Relaxed structures: I4/mmm In(101) on Cmmm Ta5B6(111)

11 cells of In(101) on 2 of Ta5B6(111), with [3-1-3] along [10-1]; the film is strained by +3.6% and −5.0% in the plane and +1.8% along its normal. The learned potential PET-MAD placed the film on the substrate, for up to three pairs of terminations. DFT then relaxed up to 6 Å on each side of the interface, with the rest of the substrate held and the rest of the film rigid, and the same atoms of each slab alone.

The interface (B72In55Ta60), relaxed in r2SCAN+rVV10:
187
Lattice="9.0835 0 0 -1.0855 11.3575 0 0 0 40.32" pbc="T T F"
B 0.613 10.857 7.244
B 5.155 10.857 7.244
B 0.614 9.178 7.413
B 5.156 9.178 7.413
Ta 2.855 10.024 7.41
Ta 7.397 10.024 7.41
B 2.883 3.776 7.918
B 7.425 3.776 7.918
B 0.6 0.664 7.996
B 5.141 0.664 7.996
Ta 0.605 3.143 7.967
Ta 5.147 3.143 7.967
Ta 2.882 1.339 8.148
Ta 7.424 1.339 8.148
B -0.486 8.172 8.361
B 4.056 8.172 8.361
Ta 1.79 7.553 8.64
Ta 6.331 7.553 8.64
B 1.803 5.027 8.688
B 6.345 5.027 8.688
Ta -0.476 5.709 8.813
Ta 4.066 5.709 8.813
B 2.973 11.12 9.422
B 7.515 11.12 9.422
B 2.975 9.333 9.596
B 7.517 9.333 9.596
Ta 0.682 10.229 9.55
Ta 5.224 10.229 9.55
B 0.701 4.08 10.1
B 5.243 4.08 10.1
Ta 2.971 3.351 10.204
Ta 7.513 3.351 10.204
Ta 0.695 1.561 10.342
Ta 5.237 1.561 10.342
B 2.96 0.836 10.424
B 7.501 0.836 10.424
B 1.875 8.48 10.787
B 6.417 8.48 10.787
Ta -0.39 7.758 10.854
Ta 4.152 7.758 10.854
Ta 1.881 5.956 11.031
Ta 6.423 5.956 11.031
B -0.389 5.232 11.109
B 4.152 5.232 11.109
Ta 3.052 10.45 11.744
Ta 7.594 10.45 11.744
B 0.781 11.34 11.663
B 5.323 11.34 11.663
B 0.783 9.562 11.839
B 5.324 9.562 11.839
Ta 0.785 3.576 12.422
Ta 5.327 3.576 12.422
B 3.059 4.317 12.361
B 7.601 4.317 12.361
Ta 3.056 1.781 12.603
Ta 7.598 1.781 12.603
B 0.786 1.066 12.675
B 5.327 1.066 12.675
B -0.3 8.706 13.048
B 4.242 8.706 13.048
Ta 1.971 7.991 13.119
Ta 6.513 7.991 13.119
Ta -0.3 6.195 13.3
Ta 4.242 6.195 13.3
B 1.971 5.469 13.372
B 6.513 5.469 13.372
B 4.242 0.211 13.9
B 8.784 0.211 13.9
Ta 0.886 10.678 13.99
Ta 5.427 10.678 13.99
B 3.156 9.787 14.079
B 7.698 9.787 14.079
B 0.886 4.529 14.607
B 5.427 4.529 14.607
Ta 3.156 3.803 14.68
Ta 7.698 3.803 14.68
Ta 0.887 2.009 14.849
Ta 5.429 2.01 14.849
B 3.155 1.285 14.926
B 7.696 1.285 14.926
B 2.071 8.94 15.294
B 6.613 8.94 15.295
Ta -0.199 8.212 15.366
Ta 4.342 8.211 15.366
B -0.196 5.688 15.629
B 4.345 5.689 15.628
Ta 2.079 6.415 15.56
Ta 6.62 6.415 15.559
B 2.064 0.444 16.162
B 6.606 0.445 16.16
Ta 3.257 10.91 16.243
Ta 7.799 10.909 16.243
B 0.977 10.014 16.335
B 5.519 10.014 16.334
B 3.255 4.754 16.904
B 7.794 4.753 16.903
Ta 0.989 4.037 16.98
Ta 5.529 4.037 16.975
Ta 3.258 2.254 17.089
Ta 7.799 2.253 17.09
B 0.974 1.525 17.183
B 5.517 1.526 17.181
Ta 2.168 8.422 17.607
Ta 6.711 8.424 17.608
B -0.112 9.158 17.552
B 4.43 9.159 17.552
Ta -0.099 6.661 17.8
Ta 4.445 6.664 17.802
B 2.177 5.933 17.904
B 6.718 5.93 17.902
Ta 1.072 11.129 18.448
Ta 5.61 11.127 18.445
B 4.44 0.665 18.462
B 8.98 0.665 18.464
B 3.351 10.264 18.641
B 7.893 10.262 18.639
Ta 3.337 4.267 19.234
Ta 7.881 4.263 19.232
B 1.072 5.019 19.193
B 5.612 5.018 19.192
B 3.34 1.738 19.324
B 7.884 1.743 19.329
Ta 1.083 2.422 19.387
Ta 5.629 2.419 19.385
B 2.263 9.364 19.69
B 6.802 9.368 19.695
Ta -0.007 8.71 19.878
Ta 4.533 8.719 19.884
B -0.019 6.209 20.046
B 4.52 6.218 20.047
Ta 2.255 6.921 20.075
Ta 6.797 6.917 20.069
In 1.087 0.03 21.254
In 5.793 0.063 21.301
In 8.131 2.296 21.733
In 3.684 2.372 21.652
In 1.361 4.387 21.666
In 5.92 4.454 21.678
In 6.934 9.163 22.141
In 2.331 9.281 22.129
In 0.074 7.012 22.357
In 4.545 7.049 22.353
In 2.458 0.821 23.738
In 5.575 11.155 24.098
In 7.076 3.729 24.48
In 1.377 4.112 24.723
In 4.312 5.203 24.703
In 8.932 1.458 24.819
In -0.621 9.659 24.949
In 8.024 6.438 25.014
In 1.949 7.251 24.968
In 5.48 8.165 25.106
In 2.916 10.064 25.102
In 4.664 2.08 25.209
In 5.599 0.254 27.803
In 8.804 1.286 27.803
In 2.925 2.319 27.803
In 6.129 3.351 27.803
In 0.25 4.384 27.803
In 3.455 5.416 27.803
In 6.659 6.449 27.803
In 0.78 7.481 27.803
In 3.984 8.514 27.803
In 7.189 9.546 27.803
In 1.31 10.579 27.803
In 3.85 0.529 30.483
In 7.055 1.561 30.483
In 1.176 2.594 30.483
In 4.38 3.626 30.483
In 7.585 4.659 30.483
In 1.706 5.691 30.483
In 4.91 6.724 30.483
In 8.114 7.756 30.483
In 2.235 8.789 30.483
In 5.44 9.821 30.483
In -0.439 10.854 30.483
In 2.157 0.828 33.215
In 5.361 1.86 33.215
In 8.566 2.893 33.215
In 2.687 3.925 33.215
In 5.891 4.958 33.215
In 0.012 5.99 33.215
In 3.216 7.023 33.215
In 6.421 8.055 33.215
In 0.542 9.088 33.215
In 3.746 10.12 33.215
In 6.95 11.153 33.215

The strained slab of I4/mmm In(101) alone (In55), relaxed in r2SCAN+rVV10:
55
Lattice="9.0835 0 0 -1.0855 11.3575 0 0 0 24" pbc="T T F"
In 3.05 0.851 6.556
In 6.255 1.884 6.551
In 0.377 2.915 6.554
In 3.583 3.948 6.553
In 6.785 4.981 6.557
In 0.907 6.012 6.556
In 4.108 7.047 6.552
In 7.312 8.078 6.554
In 1.433 9.11 6.555
In 4.638 10.145 6.551
In 7.844 11.175 6.551
In 7.205 0.09 9.264
In 1.325 1.121 9.266
In 4.532 2.158 9.268
In 7.734 3.187 9.266
In 1.857 4.218 9.267
In 5.059 5.256 9.265
In 8.269 6.284 9.268
In 2.387 7.319 9.268
In 5.594 8.35 9.267
In -0.288 9.383 9.267
In 2.919 10.417 9.266
In 5.484 0.408 11.997
In 8.688 1.44 11.997
In 2.809 2.473 11.997
In 6.014 3.506 11.997
In 0.134 4.538 11.997
In 3.339 5.57 11.997
In 6.543 6.603 11.997
In 0.664 7.635 11.997
In 3.869 8.668 11.997
In 7.073 9.7 11.997
In 1.194 10.733 11.997
In 3.735 0.683 14.676
In 6.939 1.716 14.676
In 1.06 2.748 14.676
In 4.264 3.78 14.676
In 7.469 4.813 14.676
In 1.59 5.846 14.676
In 4.794 6.878 14.676
In 7.999 7.91 14.676
In 2.119 8.943 14.676
In 5.324 9.975 14.676
In -0.555 11.008 14.676
In 2.041 0.982 17.408
In 5.246 2.014 17.408
In 8.45 3.047 17.408
In 2.571 4.079 17.408
In 5.775 5.112 17.408
In -0.104 6.144 17.408
In 3.101 7.177 17.408
In 6.305 8.209 17.408
In 0.426 9.242 17.408
In 3.63 10.274 17.408
In 6.835 11.307 17.408

The interface (B72In55Ta60), relaxed in r2SCAN+rVV10:
187
Lattice="9.0835 0 0 -1.0855 11.3575 0 0 0 40.32" pbc="T T F"
B -0.469 8.187 7.288
B 4.073 8.187 7.288
Ta 1.792 7.526 7.367
Ta 6.334 7.526 7.367
Ta -0.47 5.766 7.542
Ta 4.072 5.766 7.542
B 1.801 5.121 7.605
B 6.343 5.121 7.605
B 2.971 9.387 8.013
B 7.513 9.387 8.013
B 3.016 11.101 8.14
B 7.558 11.101 8.14
Ta 0.692 10.176 8.267
Ta 5.233 10.176 8.267
B 0.719 4.026 8.599
B 5.261 4.026 8.599
B 2.966 0.869 8.888
B 7.508 0.869 8.888
Ta 2.984 3.39 8.856
Ta 7.526 3.39 8.856
Ta 0.704 1.544 9.041
Ta 5.246 1.544 9.041
B 1.891 8.47 9.493
B 6.433 8.47 9.493
Ta -0.391 7.751 9.586
Ta 4.151 7.751 9.586
B -0.385 5.242 9.807
B 4.157 5.242 9.807
Ta 1.882 5.98 9.764
Ta 6.423 5.98 9.764
B 0.805 11.35 10.319
B 5.347 11.35 10.319
Ta 3.053 10.442 10.424
Ta 7.595 10.442 10.424
B 0.79 9.568 10.505
B 5.332 9.568 10.505
B 3.068 4.303 11.015
B 7.61 4.303 11.015
Ta 0.8 3.578 11.08
Ta 5.341 3.578 11.08
B 0.792 1.056 11.331
B 5.334 1.056 11.331
Ta 3.07 1.777 11.253
Ta 7.612 1.777 11.253
B -0.302 8.716 11.735
B 4.24 8.716 11.735
Ta 1.968 7.993 11.812
Ta 6.51 7.993 11.812
Ta -0.302 6.186 11.989
Ta 4.24 6.186 11.989
B 1.972 5.452 12.06
B 6.513 5.452 12.06
B 4.242 0.211 12.571
B 8.784 0.211 12.571
B 3.156 9.787 12.75
B 7.698 9.787 12.75
Ta 0.886 10.678 12.66
Ta 5.427 10.678 12.66
B 0.886 4.529 13.277
B 5.427 4.529 13.277
Ta 3.156 3.803 13.35
Ta 7.698 3.803 13.35
Ta 0.885 2.007 13.53
Ta 5.427 2.007 13.53
B 3.156 1.292 13.602
B 7.698 1.292 13.602
Ta -0.2 8.217 14.047
Ta 4.342 8.217 14.047
B 2.071 8.932 13.976
B 6.613 8.932 13.976
Ta 2.071 6.422 14.227
Ta 6.613 6.422 14.227
B -0.2 5.696 14.3
B 4.342 5.696 14.3
B 2.071 0.438 14.828
B 6.613 0.438 14.828
Ta 3.26 10.899 14.909
Ta 7.804 10.9 14.912
B 0.984 10.012 15.005
B 5.527 10.012 15.004
B 3.26 4.765 15.525
B 7.805 4.765 15.526
Ta 0.996 4.032 15.602
Ta 5.54 4.029 15.598
B 0.99 1.514 15.841
B 5.53 1.514 15.838
Ta 3.263 2.235 15.772
Ta 7.807 2.235 15.775
Ta 2.166 8.446 16.326
Ta 6.712 8.443 16.316
B -0.103 9.157 16.264
B 4.434 9.159 16.254
Ta -0.101 6.641 16.518
Ta 4.441 6.637 16.509
B 2.169 5.926 16.591
B 6.707 5.919 16.58
B 4.44 0.661 17.083
B 8.987 0.662 17.089
Ta 5.641 11.139 17.142
Ta 1.096 11.138 17.153
B 3.348 10.228 17.264
B 7.901 10.233 17.265
Ta 3.366 4.23 17.839
Ta 7.906 4.23 17.841
B 1.091 4.982 17.799
B 5.631 4.975 17.783
Ta 1.09 2.48 18.007
Ta 5.631 2.473 18.002
B 3.357 1.748 18.101
B 7.898 1.747 18.102
B 6.797 9.403 18.518
Ta -0.009 8.684 18.595
Ta 4.541 8.679 18.555
B 2.259 9.393 18.587
Ta 6.783 6.834 18.755
Ta 2.254 6.856 18.774
B -0.02 6.145 18.914
B 4.528 6.164 18.935
Ta 4.537 0.029 19.337
Ta -0.001 0.038 19.358
B 2.289 0.862 19.441
B 1.19 10.498 19.446
B 5.704 10.495 19.429
B 6.814 0.852 19.451
B 3.454 5.13 19.913
B 7.989 5.13 19.931
Ta 1.18 4.471 20.118
Ta 5.709 4.472 20.091
B 1.193 1.996 20.235
B 5.727 1.985 20.235
Ta 3.458 2.655 20.297
Ta 7.991 2.665 20.286
In 6.991 8.953 20.952
In 3.307 8.81 21.198
In 0.684 7.212 21.323
In 0.457 10.213 21.911
In 5.65 6.731 22.007
In 4.166 0.331 22.32
In 7.782 0.382 22.279
In 3.298 4.912 22.299
In 8.164 4.882 22.379
In 5.773 2.862 22.526
In 1.236 2.497 22.557
In 4.114 8.434 24.245
In 0.835 7.535 24.46
In 7.272 9.387 24.801
In 5.847 0.053 24.881
In 6.829 6.301 24.899
In 0.015 1.156 25.034
In 3.237 2.342 24.974
In 1.492 10.535 25.007
In 0.494 4.446 25.135
In 3.557 5.574 25.1
In 6.458 3.216 25.258
In 1.909 0.937 27.755
In 5.114 1.97 27.755
In 8.318 3.002 27.755
In 2.439 4.035 27.755
In 5.643 5.067 27.755
In -0.236 6.1 27.755
In 2.969 7.132 27.755
In 6.173 8.165 27.755
In 0.294 9.197 27.755
In 3.498 10.23 27.755
In 6.703 11.262 27.755
In 3.658 0.662 30.434
In 6.863 1.695 30.434
In 0.984 2.727 30.434
In 4.188 3.76 30.434
In 7.392 4.792 30.434
In 1.513 5.825 30.434
In 4.718 6.857 30.434
In 7.922 7.89 30.434
In 2.043 8.922 30.434
In 5.247 9.955 30.434
In -0.632 10.987 30.434
In 5.352 0.363 33.166
In 8.556 1.396 33.166
In 2.677 2.429 33.166
In 5.882 3.461 33.166
In 0.002 4.494 33.166
In 3.207 5.526 33.166
In 6.411 6.559 33.166
In 0.532 7.591 33.166
In 3.736 8.623 33.166
In 6.941 9.656 33.166
In 1.062 10.688 33.166

The interface (B72In55Ta60), relaxed in r2SCAN+rVV10:
187
Lattice="9.0835 0 0 -1.0855 11.3575 0 0 0 40.32" pbc="T T F"
Ta 0.607 3.135 7.449
Ta 5.149 3.135 7.449
B 2.882 3.772 7.385
B 7.423 3.772 7.385
Ta 2.862 1.365 7.629
Ta 7.404 1.365 7.629
B 0.609 0.723 7.668
B 5.151 0.723 7.668
Ta 1.768 7.519 8.13
Ta 6.309 7.519 8.13
B -0.473 8.166 8.05
B 4.069 8.166 8.05
B 1.805 5.028 8.172
B 6.347 5.028 8.172
Ta -0.474 5.723 8.297
Ta 4.068 5.723 8.297
B 2.975 11.09 8.686
B 7.516 11.09 8.686
B 2.97 9.321 8.851
B 7.512 9.321 8.851
Ta 0.695 10.226 8.972
Ta 5.237 10.226 8.972
B 0.696 4.07 9.578
B 5.238 4.07 9.578
Ta 2.968 3.337 9.675
Ta 7.51 3.337 9.675
Ta 0.7 1.567 9.847
Ta 5.241 1.567 9.847
B 2.976 0.821 9.885
B 7.518 0.821 9.885
B 1.892 8.491 10.242
B 6.434 8.491 10.242
Ta -0.385 7.758 10.352
Ta 4.157 7.758 10.352
Ta 1.88 5.962 10.499
Ta 6.421 5.962 10.499
B -0.392 5.231 10.58
B 4.15 5.231 10.58
B 0.786 11.33 11.099
B 5.328 11.33 11.099
Ta 3.055 10.443 11.171
Ta 7.597 10.443 11.171
B 0.787 9.56 11.273
B 5.328 9.56 11.273
B 3.058 4.313 11.825
B 7.6 4.313 11.825
Ta 0.788 3.579 11.902
Ta 5.33 3.579 11.902
B 0.785 1.047 12.146
B 5.326 1.047 12.146
Ta 3.055 1.771 12.076
Ta 7.597 1.771 12.076
B -0.3 8.706 12.508
B 4.242 8.706 12.508
Ta 1.971 7.991 12.58
Ta 6.513 7.991 12.58
B 1.971 5.469 12.833
B 6.513 5.469 12.833
Ta -0.3 6.195 12.76
Ta 4.242 6.195 12.76
B 4.242 0.211 13.361
B 8.784 0.211 13.361
B 3.156 9.787 13.54
B 7.698 9.787 13.54
Ta 0.886 10.678 13.45
Ta 5.427 10.678 13.45
Ta 3.156 3.803 14.14
Ta 7.698 3.803 14.14
B 0.886 4.529 14.067
B 5.427 4.529 14.067
Ta 0.885 2.007 14.32
Ta 5.427 2.007 14.32
B 3.156 1.292 14.392
B 7.698 1.292 14.392
Ta -0.199 8.219 14.843
Ta 4.344 8.219 14.842
B 2.071 8.932 14.765
B 6.613 8.932 14.765
Ta 2.075 6.422 15.008
Ta 6.617 6.423 15.007
B -0.198 5.689 15.083
B 4.343 5.689 15.082
B 2.072 0.438 15.607
B 6.614 0.439 15.609
Ta 3.262 10.905 15.696
Ta 7.807 10.905 15.7
B 0.987 10.01 15.782
B 5.529 10.014 15.782
B 3.247 4.764 16.344
B 7.793 4.763 16.34
Ta 0.986 4.045 16.42
Ta 5.528 4.042 16.412
Ta 3.255 2.237 16.586
Ta 7.794 2.239 16.588
B 0.983 1.533 16.666
B 5.522 1.529 16.659
B -0.097 9.153 17.038
B 4.442 9.152 17.03
Ta 2.172 8.433 17.102
Ta 6.713 8.44 17.104
Ta -0.1 6.653 17.243
Ta 4.441 6.659 17.241
B 2.173 5.919 17.346
B 6.716 5.925 17.335
B 4.439 0.664 17.862
B 8.985 0.671 17.864
Ta 1.099 11.118 17.908
Ta 5.64 11.126 17.92
B 3.355 10.238 18.031
B 7.898 10.24 18.042
B 5.609 5.012 18.612
Ta 3.345 4.276 18.651
Ta 7.879 4.284 18.658
B 1.065 4.994 18.674
Ta 5.611 2.446 18.845
Ta 1.08 2.459 18.853
B 3.358 1.774 19.007
B 7.884 1.751 18.966
Ta 4.528 8.673 19.35
B 2.275 9.38 19.311
B 6.802 9.401 19.315
Ta -0.006 8.666 19.358
B -0.004 6.178 19.474
B 4.544 6.204 19.47
Ta 2.248 6.851 19.535
Ta 6.796 6.87 19.513
B 2.273 0.822 20.024
B 6.816 0.838 20.065
Ta 3.414 11.337 20.102
Ta 7.986 11.349 20.107
B 1.175 10.496 20.194
B 5.722 10.511 20.228
In 5.871 4.524 21.046
In 8.455 2.748 21.331
In 2.117 4.45 21.344
In -0.103 6.48 21.828
In 4.412 6.962 21.839
In 7.044 8.838 21.79
In 1.886 8.893 21.911
In 5.548 1.899 22.137
In 2.568 1.648 22.257
In 4.491 10.202 22.644
In 0.082 0.068 23.083
In 7.407 3.372 24.28
In 1.818 4.871 24.389
In 4.899 5.525 24.392
In 8.06 6.265 24.714
In 2.121 10.877 24.723
In 6.809 0.425 24.999
In 4.351 2.584 25.014
In 2.195 7.781 24.954
In 5.356 8.464 24.983
In -0.671 9.243 24.988
In 1.066 2.068 25.094
In 5.217 0.746 27.666
In 8.421 1.778 27.666
In 2.542 2.811 27.666
In 5.747 3.843 27.666
In -0.132 4.876 27.666
In 3.072 5.908 27.666
In 6.276 6.941 27.666
In 0.397 7.973 27.666
In 3.602 9.006 27.666
In 6.806 10.038 27.666
In 0.927 11.071 27.666
In 3.468 1.021 30.346
In 6.672 2.053 30.346
In 0.793 3.086 30.346
In 3.998 4.118 30.346
In 7.202 5.151 30.346
In 1.323 6.183 30.346
In 4.527 7.216 30.346
In 7.732 8.248 30.346
In 1.853 9.281 30.346
In 5.057 10.313 30.346
In -0.822 11.346 30.346
In 7.653 0.287 33.078
In 1.774 1.32 33.078
In 4.979 2.352 33.078
In 8.183 3.385 33.078
In 2.304 4.417 33.078
In 5.508 5.45 33.078
In -0.371 6.482 33.078
In 2.834 7.515 33.078
In 6.038 8.547 33.078
In 0.159 9.58 33.078
In 3.364 10.612 33.078
